Relaxed crystal structures

K2Zn2ZrOS4 (C2/m), relaxed in r2SCAN:
{"group": "C2/m", "cell": {"a": 13.715, "b": 3.802, "c": 8.974, "beta": 115.82}, "sites": [["K", "4i", 0.1663, 0, 0.6886], ["Zr", "2a", 0, 0, 0], ["Zn", "4i", 0.5466, 0, 0.3336], ["S", "4i", 0.6067, 0, 0.9399], ["S", "4i", 0.1387, 0, 0.3083], ["O", "2d", 0, 0.5, 0.5]]}

K2ZnZrS4 (Cm), relaxed in r2SCAN:
{"group": "Cm", "cell": {"a": 14.121, "b": 3.785, "c": 7.454, "beta": 109.47}, "sites": [["K", "2a", 0.865, 0, 0.449], ["K", "2a", 0.1359, 0, 0.5664], ["Zr", "2a", 0.0164, 0, 0.0046], ["Zn", "2a", 0.3051, 0, 0.0155], ["S", "2a", 0.4795, 0, 0.2239], ["S", "2a", 0.5197, 0, 0.7784], ["S", "2a", 0.8103, 0, 0.8364], ["S", "2a", 0.1971, 0, 0.1899]]}

K2ZnZrSeS3 (Cm), relaxed in r2SCAN:
{"group": "Cm", "cell": {"a": 14.262, "b": 3.83, "c": 7.532, "beta": 109.46}, "sites": [["K", "2a", 0.866, 0, 0.443], ["K", "2a", 0.1296, 0, 0.5581], ["Zr", "2a", 0.0191, 0, 0.0048], ["Zn", "2a", 0.3035, 0, 0.0198], ["S", "2a", 0.4783, 0, 0.2181], ["S", "2a", 0.5219, 0, 0.7828], ["Se", "2a", 0.8065, 0, 0.8248], ["S", "2a", 0.1971, 0, 0.1934]]}

K2ZnHfSeS3 (Cm), relaxed in r2SCAN:
{"group": "Cm", "cell": {"a": 14.206, "b": 3.804, "c": 7.528, "beta": 109.54}, "sites": [["K", "2a", 0.866, 0, 0.443], ["K", "2a", 0.1296, 0, 0.5576], ["Hf", "2a", 0.0184, 0, 0.0043], ["Zn", "2a", 0.302, 0, 0.02], ["S", "2a", 0.4788, 0, 0.2161], ["S", "2a", 0.5227, 0, 0.7851], ["Se", "2a", 0.8077, 0, 0.8252], ["S", "2a", 0.1961, 0, 0.1937]]}

Rb2ZnZrSeS3 (Cm), relaxed in r2SCAN:
{"group": "Cm", "cell": {"a": 14.462, "b": 3.866, "c": 7.776, "beta": 108.67}, "sites": [["Rb", "2a", 0.866, 0, 0.445], ["Rb", "2a", 0.1305, 0, 0.5604], ["Zr", "2a", 0.0192, 0, 0.0068], ["Zn", "2a", 0.3047, 0, 0.022], ["S", "2a", 0.4773, 0, 0.2116], ["S", "2a", 0.5217, 0, 0.7931], ["Se", "2a", 0.8101, 0, 0.8373], ["S", "2a", 0.1942, 0, 0.1824]]}

K2ZnZrSeS3 (P1), relaxed in r2SCAN:
{"group": "P1", "cell": {"a": 6.826, "b": 6.89, "c": 6, "alpha": 106.44, "beta": 105.94, "gamma": 108.47}, "sites": [["K", "1a", 0.645, 0.355, 0.25], ["K", "1a", 0.3944, 0.6565, 0.7354], ["Zn", "1a", 0.0331, 0.0053, 0.2183], ["Zr", "1a", 0.0145, 0.0257, 0.7148], ["Se", "1a", 0.0994, 0.3434, 0.1204], ["S", "1a", 0.9546, 0.7166, 0.8381], ["S", "1a", 0.7126, 0.9177, 0.3198], ["S", "1a", 0.3344, 0.1045, 0.6034]]}

K2ZnZrSeS3 (Cm), relaxed in r2SCAN:
{"group": "Cm", "cell": {"a": 14.482, "b": 3.8, "c": 7.48, "beta": 109.19}, "sites": [["K", "2a", 0.867, 0, 0.451], ["K", "2a", 0.1339, 0, 0.5747], ["Zr", "2a", 0.0089, 0, -0.0007], ["Zn", "2a", 0.3077, 0, 0.0126], ["S", "2a", 0.476, 0, 0.2202], ["S", "2a", 0.5153, 0, 0.7764], ["S", "2a", 0.8102, 0, 0.8325], ["Se", "2a", 0.1945, 0, 0.1898]]}
